Relaxed structures from a DFT study of S on N's site at the threading edge (a-type) dislocation in GaN (P63mc)

They can include metastable forms and reference structures, such as a clean host or a free molecule. Learned potentials proposed many of the starting structures, and made any amorphous part.

The defect in the dipole's cell (Ga340N339S, net moment 0.5 μB), relaxed in r2SCAN:
680
Lattice="27.1054 0 -0.0001 1.511 27.6512 -0.0001 0 0 10.3674" pbc="T T T"
Ga 4.123 4.737 -0.001
Ga 7.865 4.755 -0.001
Ga 17.974 9.808 0.002
Ga 21.074 9.774 0.002
Ga 14.91 9.944 0.001
Ga 24.166 9.852 0.002
Ga 27.196 10.045 0.001
Ga 11.894 10.13 0.001
Ga 19.519 12.543 0.004
Ga 22.58 12.565 0.004
Ga 16.496 12.692 0.002
Ga 25.59 12.763 0.002
Ga 13.5 12.893 0.001
Ga 1.446 13.053 0
Ga 10.526 13.121 0.001
Ga 4.453 13.262 0
Ga 7.515 13.283 0
Ga 21.038 15.256 0.003
Ga 18.052 15.419 0.003
Ga 24.021 15.463 0.003
Ga 15.075 15.657 0.002
Ga 26.985 15.76 0.002
Ga 12.078 15.858 0.003
Ga 2.898 15.968 0.003
Ga 9.046 16.01 0.003
Ga 5.97 16.051 0.002
Ga 19.646 18.09 0.004
Ga 22.417 18.108 0.005
Ga 16.725 18.405 0.003
Ga 25.336 18.466 0.004
Ga 13.694 18.598 0.005
Ga 1.278 18.676 0.005
Ga 10.62 18.742 0.004
Ga 4.382 18.791 0.003
Ga 7.507 18.812 0.003
Ga 15.556 21.279 0.001
Ga 26.518 21.326 0.001
Ga 12.327 21.444 0
Ga 2.665 21.485 0
Ga 9.113 21.54 0.001
Ga 5.895 21.555 0
Ga 7.506 24.286 -0.001
Ga 15.923 26.67 0.001
Ga 26.157 26.675 0.002
Ga 2.453 26.848 0
Ga 12.542 26.844 -0.001
N 17.977 9.817 1.947
N 21.078 9.781 1.946
N 24.171 9.861 1.945
N 14.906 9.956 1.948
N 11.877 10.145 1.945
N 27.212 10.055 1.943
N 3.037 10.375 1.924
N 8.942 10.418 1.924
N 5.989 10.649 1.901
N 19.526 12.561 1.939
N 22.573 12.583 1.938
N 16.503 12.704 1.943
N 25.582 12.774 1.941
N 13.507 12.911 1.945
N 1.438 13.062 1.938
N 10.532 13.133 1.939
N 4.439 13.29 1.93
N 7.527 13.312 1.931
N 21.037 15.294 1.924
N 18.046 15.426 1.935
N 24.023 15.469 1.934
N 15.078 15.673 1.945
N 26.98 15.77 1.942
N 12.085 15.874 1.945
N 2.889 15.984 1.941
N 9.057 16.028 1.942
N 5.971 16.065 1.941
N 19.571 18.11 1.918
N 22.489 18.127 1.917
N 16.676 18.411 1.94
N 25.382 18.468 1.938
N 13.675 18.611 1.947
N 1.294 18.685 1.945
N 4.388 18.797 1.946
N 7.51 18.818 1.947
N 10.618 18.753 1.947
N 18.525 21.095 1.925
N 23.527 21.118 1.924
N 19.521 1.538 1.963
N 16.176 1.604 1.96
N 22.873 1.591 1.96
N 26.26 1.734 1.962
N 12.809 1.754 1.962
N 2.565 1.916 1.965
N 9.417 1.931 1.965
N 5.995 2.092 1.972
N 17.879 4.283 1.958
N 21.167 4.269 1.958
N 24.479 4.344 1.958
N 14.58 4.38 1.959
N 0.734 4.501 1.962
N 11.238 4.541 1.962
N 4.169 4.711 1.97
N 7.817 4.73 1.971
N 19.524 7.013 1.953
N 22.735 7.034 1.953
N 16.322 7.078 1.954
N 25.958 7.149 1.954
N 13.118 7.217 1.955
N 2.094 7.364 1.952
N 9.891 7.416 1.952
N 5.212 7.797 1.951
N 6.78 7.808 1.951
N 15.462 21.289 1.953
N 26.608 21.331 1.952
N 12.3 21.445 1.953
N 2.693 21.481 1.952
N 5.903 21.55 1.953
N 9.109 21.536 1.953
S 21.029 23.506 1.99
N 17.413 23.896 1.957
N 24.657 23.913 1.957
N 14.094 24.071 1.957
N 27.997 24.09 1.957
N 4.212 24.227 1.959
N 10.793 24.214 1.959
N 7.506 24.271 1.959
N 19.33 26.493 1.966
N 22.734 26.493 1.966
N 15.924 26.647 1.965
N 26.157 26.647 1.965
N 2.454 26.821 1.963
N 12.543 26.822 1.963
N 5.834 26.972 1.965
N 9.176 26.973 1.965
Ga 19.911 19.935 2.497
Ga 22.146 19.951 2.496
Ga 17.827 0.716 2.587
Ga 21.215 0.715 2.587
Ga 14.456 0.839 2.592
Ga 24.601 0.837 2.592
Ga 0.898 1.008 2.592
Ga 11.075 1.011 2.592
Ga 4.311 1.176 2.59
Ga 7.677 1.178 2.59
Ga 19.52 3.392 2.59
Ga 22.839 3.438 2.59
Ga 16.209 3.453 2.59
Ga 12.874 3.596 2.591
Ga 26.192 3.573 2.591
Ga 2.487 3.756 2.595
Ga 9.495 3.774 2.595
Ga 5.995 3.971 2.596
Ga 17.907 6.128 2.591
Ga 21.136 6.112 2.591
Ga 14.682 6.223 2.591
Ga 24.377 6.183 2.591
Ga 0.532 6.336 2.59
Ga 11.447 6.381 2.59
Ga 3.819 6.533 2.591
Ga 8.174 6.554 2.593
Ga 16.401 8.918 2.595
Ga 19.52 8.85 2.595
Ga 22.651 8.871 2.595
Ga 25.759 8.983 2.596
Ga 13.322 9.058 2.596
Ga 1.702 9.187 2.597
Ga 10.29 9.246 2.597
Ga 4.612 9.551 2.59
Ga 7.378 9.568 2.589
Ga 17.979 11.648 2.596
Ga 21.058 11.608 2.595
Ga 24.132 11.69 2.595
Ga 14.944 11.797 2.595
Ga 27.153 11.894 2.593
Ga 11.944 11.994 2.593
Ga 3.01 12.193 2.593
Ga 8.972 12.237 2.593
Ga 5.989 12.403 2.593
Ga 19.512 14.375 2.594
Ga 22.575 14.396 2.594
Ga 16.497 14.534 2.594
Ga 25.584 14.602 2.593
Ga 13.518 14.756 2.593
Ga 1.444 14.889 2.594
Ga 10.526 14.963 2.594
Ga 4.45 15.092 2.595
Ga 7.507 15.115 2.595
Ga 21.036 17.088 2.58
Ga 18.055 17.241 2.592
Ga 24.016 17.282 2.592
Ga 15.113 17.512 2.595
Ga 26.954 17.599 2.595
Ga 12.105 17.71 2.594
Ga 2.871 17.804 2.595
Ga 5.955 17.885 2.594
Ga 9.049 17.85 2.594
Ga 16.927 20.215 2.592
Ga 25.136 20.265 2.592
Ga 13.83 20.441 2.589
Ga 1.144 20.507 2.59
Ga 4.318 20.623 2.591
Ga 7.504 20.646 2.591
Ga 10.68 20.582 2.59
Ga 15.675 23.114 2.588
Ga 26.402 23.152 2.589
Ga 2.591 23.31 2.589
Ga 12.402 23.278 2.589
Ga 5.872 23.384 2.59
Ga 9.136 23.371 2.59
Ga 17.569 25.734 2.595
Ga 24.502 25.748 2.595
Ga 21.032 25.766 2.648
Ga 14.185 25.905 2.591
Ga 27.906 25.921 2.592
Ga 4.177 26.067 2.59
Ga 7.505 26.115 2.59
Ga 10.827 26.057 2.59
Ga 18.824 22.813 2.695
Ga 23.239 22.836 2.694
N 17.912 6.131 4.545
N 21.129 6.117 4.544
N 14.709 6.221 4.543
N 24.351 6.187 4.543
N 0.449 6.328 4.54
N 11.533 6.368 4.54
N 3.561 6.492 4.52
N 8.438 6.512 4.521
N 19.517 8.845 4.539
N 16.404 8.908 4.539
N 22.644 8.865 4.538
N 13.341 9.043 4.537
N 25.742 8.972 4.536
N 1.663 9.168 4.532
N 10.333 9.223 4.533
N 4.54 9.537 4.502
N 7.454 9.554 4.502
N 17.969 11.632 4.534
N 21.057 11.596 4.534
N 24.14 11.675 4.533
N 14.938 11.782 4.537
N 27.158 11.881 4.534
N 11.941 11.975 4.537
N 3.006 12.189 4.524
N 8.979 12.232 4.524
N 5.99 12.368 4.512
N 19.5 14.349 4.525
N 22.588 14.371 4.525
N 16.493 14.525 4.533
N 25.591 14.595 4.531
N 13.513 14.74 4.538
N 1.449 14.883 4.532
N 10.521 14.953 4.534
N 4.456 15.077 4.529
N 7.5 15.099 4.529
N 21.038 17.014 4.497
N 18.082 17.243 4.521
N 23.993 17.287 4.52
N 15.138 17.507 4.539
N 26.931 17.6 4.537
N 12.113 17.701 4.54
N 2.863 17.798 4.538
N 9.047 17.841 4.538
N 5.951 17.879 4.538
N 20.243 19.859 4.544
N 21.817 19.87 4.543
N 17.108 20.236 4.546
N 24.959 20.29 4.545
N 13.888 20.441 4.549
N 28.194 20.511 4.547
N 4.301 20.627 4.546
N 7.502 20.649 4.546
N 10.695 20.583 4.547
N 17.838 0.708 4.554
N 21.204 0.709 4.554
N 14.462 0.858 4.555
N 24.594 0.86 4.554
N 0.893 1.034 4.556
N 11.079 1.032 4.556
N 4.315 1.207 4.56
N 7.673 1.207 4.56
N 19.52 3.401 4.551
N 16.214 3.462 4.551
N 22.833 3.451 4.55
N 12.885 3.608 4.551
N 26.181 3.591 4.551
N 2.472 3.77 4.559
N 9.511 3.784 4.559
N 5.996 4.031 4.572
N 19.129 22.924 4.602
N 22.936 22.946 4.602
N 15.746 23.123 4.556
N 26.334 23.164 4.555
N 2.572 23.325 4.552
N 12.421 23.288 4.553
N 5.867 23.396 4.551
N 9.139 23.382 4.551
N 21.032 25.606 4.589
N 17.585 25.742 4.558
N 24.487 25.759 4.557
N 14.194 25.92 4.556
N 27.896 25.941 4.556
N 4.176 26.091 4.555
N 7.505 26.133 4.554
N 10.826 26.077 4.556
Ga 4.885 7.713 5.086
Ga 7.111 7.729 5.087
Ga 16.177 1.625 5.183
Ga 19.521 1.56 5.18
Ga 22.872 1.615 5.183
Ga 12.809 1.777 5.182
Ga 26.258 1.763 5.183
Ga 2.561 1.94 5.182
Ga 9.421 1.951 5.182
Ga 5.995 2.126 5.179
Ga 17.88 4.297 5.18
Ga 21.164 4.285 5.18
Ga 14.586 4.392 5.179
Ga 24.471 4.36 5.179
Ga 0.715 4.514 5.177
Ga 11.258 4.549 5.176
Ga 4.123 4.737 5.183
Ga 7.864 4.755 5.183
Ga 19.522 7.016 5.182
Ga 22.721 7.038 5.181
Ga 16.333 7.078 5.181
Ga 25.913 7.149 5.179
Ga 13.165 7.213 5.179
Ga 1.947 7.354 5.179
Ga 10.041 7.402 5.179
Ga 17.974 9.808 5.186
Ga 21.074 9.774 5.186
Ga 14.91 9.944 5.185
Ga 24.166 9.852 5.186
Ga 27.196 10.045 5.185
Ga 11.894 10.13 5.185
Ga 3.014 10.373 5.18
Ga 8.968 10.414 5.18
Ga 5.991 10.572 5.168
Ga 19.519 12.543 5.188
Ga 22.58 12.565 5.188
Ga 16.496 12.692 5.186
Ga 25.59 12.763 5.186
Ga 13.5 12.893 5.185
Ga 1.446 13.053 5.184
Ga 10.526 13.121 5.185
Ga 4.453 13.262 5.184
Ga 7.515 13.283 5.184
Ga 21.038 15.256 5.187
Ga 18.051 15.419 5.187
Ga 24.021 15.463 5.187
Ga 15.075 15.656 5.187
Ga 26.985 15.759 5.187
Ga 12.077 15.858 5.187
Ga 2.899 15.967 5.187
Ga 9.046 16.01 5.187
Ga 5.97 16.051 5.186
Ga 19.647 18.09 5.185
Ga 22.417 18.108 5.186
Ga 16.722 18.402 5.194
Ga 25.339 18.463 5.194
Ga 13.692 18.597 5.189
Ga 1.279 18.675 5.19
Ga 10.619 18.742 5.188
Ga 4.382 18.79 5.188
Ga 7.507 18.811 5.187
Ga 18.821 21.08 5.202
Ga 23.237 21.104 5.201
Ga 15.552 21.279 5.186
Ga 26.522 21.325 5.186
Ga 12.326 21.444 5.185
Ga 2.667 21.485 5.185
Ga 9.113 21.54 5.185
Ga 5.896 21.555 5.185
Ga 21.032 23.707 5.182
Ga 17.465 23.909 5.21
Ga 24.606 23.929 5.21
Ga 14.114 24.08 5.187
Ga 27.977 24.104 5.188
Ga 4.208 24.245 5.184
Ga 10.796 24.229 5.184
Ga 7.506 24.286 5.183
Ga 19.314 26.512 5.19
Ga 22.751 26.514 5.19
Ga 15.919 26.673 5.186
Ga 26.162 26.678 5.186
Ga 2.455 26.849 5.184
Ga 12.541 26.845 5.184
Ga 5.838 26.998 5.182
Ga 9.171 26.996 5.182
N 19.521 1.533 7.145
N 16.184 1.595 7.148
N 22.866 1.583 7.147
N 26.258 1.733 7.146
N 12.81 1.752 7.147
N 2.564 1.915 7.149
N 9.418 1.93 7.149
N 17.88 4.282 7.142
N 21.166 4.268 7.141
N 24.477 4.341 7.143
N 14.582 4.377 7.143
N 0.734 4.5 7.145
N 11.239 4.54 7.146
N 19.524 7.012 7.137
N 22.734 7.034 7.137
N 16.322 7.077 7.138
N 25.957 7.148 7.137
N 13.119 7.216 7.139
N 2.094 7.364 7.135
N 9.891 7.416 7.136
N 5.212 7.797 7.135
N 6.78 7.808 7.135
N 17.977 9.818 7.13
N 21.078 9.781 7.13
N 24.171 9.861 7.129
N 14.906 9.956 7.132
N 11.877 10.146 7.129
N 27.212 10.055 7.127
N 3.036 10.376 7.108
N 8.942 10.418 7.108
N 5.989 10.649 7.084
N 19.526 12.562 7.123
N 22.573 12.583 7.122
N 16.503 12.705 7.127
N 25.582 12.775 7.124
N 13.508 12.913 7.129
N 1.437 13.064 7.122
N 10.532 13.134 7.123
N 4.439 13.291 7.114
N 7.527 13.312 7.114
N 21.037 15.294 7.108
N 18.047 15.428 7.119
N 24.023 15.471 7.118
N 15.08 15.678 7.13
N 26.977 15.776 7.126
N 12.086 15.876 7.128
N 2.888 15.986 7.125
N 9.057 16.028 7.126
N 5.971 16.066 7.125
N 19.572 18.11 7.099
N 22.488 18.127 7.099
N 16.685 18.429 7.129
N 25.372 18.487 7.127
N 13.679 18.615 7.131
N 1.291 18.689 7.129
N 4.386 18.797 7.13
N 7.51 18.818 7.131
N 10.619 18.753 7.131
N 18.569 21.13 7.118
N 23.484 21.152 7.118
N 15.476 21.294 7.135
N 26.594 21.336 7.135
N 12.306 21.445 7.137
N 2.687 21.481 7.137
N 5.901 21.549 7.137
N 9.11 21.536 7.137
N 14.115 24.065 7.146
N 27.976 24.084 7.146
N 4.207 24.225 7.144
N 10.799 24.213 7.144
N 7.506 24.27 7.144
N 19.331 26.472 7.149
N 22.734 26.473 7.149
N 15.927 26.644 7.149
N 26.154 26.643 7.149
N 2.451 26.819 7.147
N 12.545 26.819 7.147
N 5.834 26.971 7.149
N 9.177 26.972 7.149
N 5.995 2.091 7.156
N 4.169 4.711 7.154
N 7.817 4.73 7.155
N 21.031 23.644 7.16
N 17.47 23.893 7.159
N 24.599 23.909 7.158
Ga 19.914 19.933 7.689
Ga 22.142 19.949 7.687
Ga 19.101 22.903 7.732
Ga 22.963 22.923 7.731
Ga 21.032 25.583 7.721
Ga 17.842 0.689 7.773
Ga 21.2 0.688 7.773
Ga 14.461 0.836 7.775
Ga 24.596 0.833 7.775
Ga 0.896 1.006 7.776
Ga 11.077 1.01 7.776
Ga 4.311 1.175 7.773
Ga 7.677 1.177 7.773
Ga 16.212 3.447 7.773
Ga 19.52 3.386 7.773
Ga 22.836 3.432 7.773
Ga 12.876 3.594 7.774
Ga 26.191 3.572 7.775
Ga 2.486 3.755 7.779
Ga 9.495 3.773 7.778
Ga 5.995 3.971 7.779
Ga 17.908 6.126 7.775
Ga 21.136 6.111 7.775
Ga 14.683 6.221 7.775
Ga 24.376 6.181 7.775
Ga 0.531 6.335 7.774
Ga 11.447 6.38 7.774
Ga 3.819 6.533 7.775
Ga 8.174 6.554 7.776
Ga 19.52 8.85 7.778
Ga 16.401 8.917 7.779
Ga 22.65 8.87 7.779
Ga 25.758 8.982 7.78
Ga 13.323 9.058 7.779
Ga 1.701 9.187 7.78
Ga 10.291 9.246 7.78
Ga 4.612 9.552 7.774
Ga 7.378 9.569 7.773
Ga 17.979 11.648 7.779
Ga 21.058 11.608 7.779
Ga 24.132 11.69 7.779
Ga 14.944 11.797 7.779
Ga 27.153 11.895 7.777
Ga 11.945 11.995 7.777
Ga 3.009 12.194 7.777
Ga 8.973 12.238 7.776
Ga 5.989 12.403 7.776
Ga 19.512 14.376 7.778
Ga 22.575 14.397 7.777
Ga 16.498 14.535 7.778
Ga 25.584 14.603 7.777
Ga 13.521 14.759 7.777
Ga 1.442 14.892 7.777
Ga 10.527 14.964 7.777
Ga 4.449 15.093 7.779
Ga 7.507 15.115 7.779
Ga 21.036 17.088 7.763
Ga 18.056 17.244 7.774
Ga 24.015 17.286 7.774
Ga 15.121 17.522 7.778
Ga 26.946 17.609 7.778
Ga 12.109 17.712 7.777
Ga 2.868 17.807 7.779
Ga 5.955 17.885 7.778
Ga 9.05 17.851 7.778
Ga 16.96 20.249 7.776
Ga 25.104 20.299 7.776
Ga 13.842 20.446 7.772
Ga 1.132 20.511 7.773
Ga 4.315 20.624 7.774
Ga 7.504 20.646 7.775
Ga 10.683 20.583 7.774
Ga 15.725 23.114 7.773
Ga 26.353 23.152 7.773
Ga 2.579 23.31 7.772
Ga 12.415 23.277 7.772
Ga 5.869 23.383 7.773
Ga 9.138 23.371 7.773
Ga 17.579 25.73 7.778
Ga 24.492 25.743 7.778
Ga 14.191 25.901 7.775
Ga 27.9 25.917 7.775
Ga 4.175 26.066 7.774
Ga 7.505 26.114 7.773
Ga 10.829 26.055 7.774
N 17.842 0.703 9.741
N 21.2 0.704 9.74
N 14.464 0.855 9.738
N 24.592 0.857 9.738
N 0.892 1.033 9.739
N 11.08 1.031 9.74
N 4.314 1.207 9.744
N 7.673 1.207 9.744
N 19.52 3.4 9.734
N 22.832 3.449 9.734
N 16.215 3.46 9.734
N 12.886 3.607 9.735
N 26.181 3.59 9.735
N 2.471 3.77 9.742
N 9.511 3.783 9.743
N 17.912 6.13 9.728
N 21.129 6.117 9.728
N 14.709 6.221 9.727
N 24.35 6.186 9.727
N 0.449 6.327 9.723
N 11.533 6.367 9.724
N 3.561 6.492 9.704
N 8.438 6.512 9.705
N 19.517 8.845 9.722
N 16.404 8.908 9.722
N 22.644 8.865 9.722
N 13.341 9.043 9.721
N 25.742 8.972 9.719
N 1.662 9.168 9.715
N 10.333 9.223 9.716
N 4.54 9.538 9.685
N 7.454 9.554 9.686
N 17.969 11.632 9.718
N 21.057 11.596 9.718
N 24.14 11.675 9.717
N 14.938 11.782 9.72
N 27.158 11.881 9.717
N 11.941 11.976 9.72
N 3.005 12.19 9.707
N 8.979 12.232 9.708
N 5.99 12.368 9.696
N 19.5 14.35 9.709
N 22.588 14.371 9.708
N 16.493 14.525 9.716
N 25.591 14.595 9.715
N 13.514 14.741 9.721
N 1.448 14.883 9.716
N 10.521 14.953 9.718
N 4.455 15.077 9.713
N 7.5 15.099 9.713
N 21.038 17.015 9.681
N 18.083 17.243 9.704
N 23.991 17.287 9.703
N 15.14 17.509 9.722
N 26.929 17.602 9.72
N 12.114 17.701 9.724
N 2.862 17.799 9.721
N 9.047 17.842 9.722
N 5.951 17.879 9.721
N 20.245 19.859 9.741
N 21.815 19.87 9.74
N 17.116 20.243 9.73
N 24.951 20.297 9.73
N 13.891 20.443 9.732
N 28.19 20.512 9.731
N 4.3 20.627 9.729
N 7.502 20.649 9.729
N 10.696 20.583 9.73
N 19.173 22.926 9.696
N 22.893 22.946 9.695
N 15.758 23.122 9.74
N 26.322 23.163 9.739
N 2.569 23.325 9.735
N 12.424 23.288 9.735
N 5.866 23.396 9.734
N 9.14 23.382 9.734
N 21.032 25.599 9.702
N 17.593 25.742 9.748
N 24.478 25.758 9.747
N 14.197 25.92 9.74
N 27.893 25.941 9.739
N 4.175 26.091 9.739
N 7.505 26.133 9.738
N 10.827 26.077 9.739
N 5.996 4.03 9.755
Ga 21.031 23.68 10.044
Ga 4.885 7.714 10.27
Ga 7.111 7.729 10.271
Ga 17.493 23.897 10.35
Ga 24.578 23.917 10.35
Ga 16.179 1.621 10.361
Ga 19.521 1.56 10.363
Ga 22.869 1.612 10.361
Ga 12.81 1.776 10.365
Ga 26.257 1.761 10.365
Ga 2.56 1.94 10.366
Ga 9.421 1.951 10.365
Ga 5.995 2.126 10.363
Ga 17.88 4.297 10.363
Ga 21.164 4.285 10.363
Ga 14.587 4.391 10.362
Ga 24.47 4.359 10.362
Ga 0.715 4.513 10.36
Ga 11.258 4.549 10.36
Ga 19.522 7.016 10.365
Ga 22.721 7.038 10.365
Ga 16.333 7.078 10.364
Ga 25.913 7.149 10.363
Ga 13.165 7.213 10.362
Ga 1.947 7.354 10.363
Ga 10.041 7.402 10.363
Ga 3.014 10.373 10.363
Ga 8.968 10.414 10.363
Ga 5.991 10.572 10.352
Ga 18.829 21.104 10.357
Ga 23.229 21.127 10.356
Ga 14.119 24.08 10.364
Ga 27.972 24.104 10.364
Ga 4.207 24.245 10.366
Ga 10.797 24.229 10.366
Ga 19.337 26.499 10.353
Ga 22.728 26.501 10.353
Ga 5.838 26.998 10.365
Ga 9.172 26.996 10.365
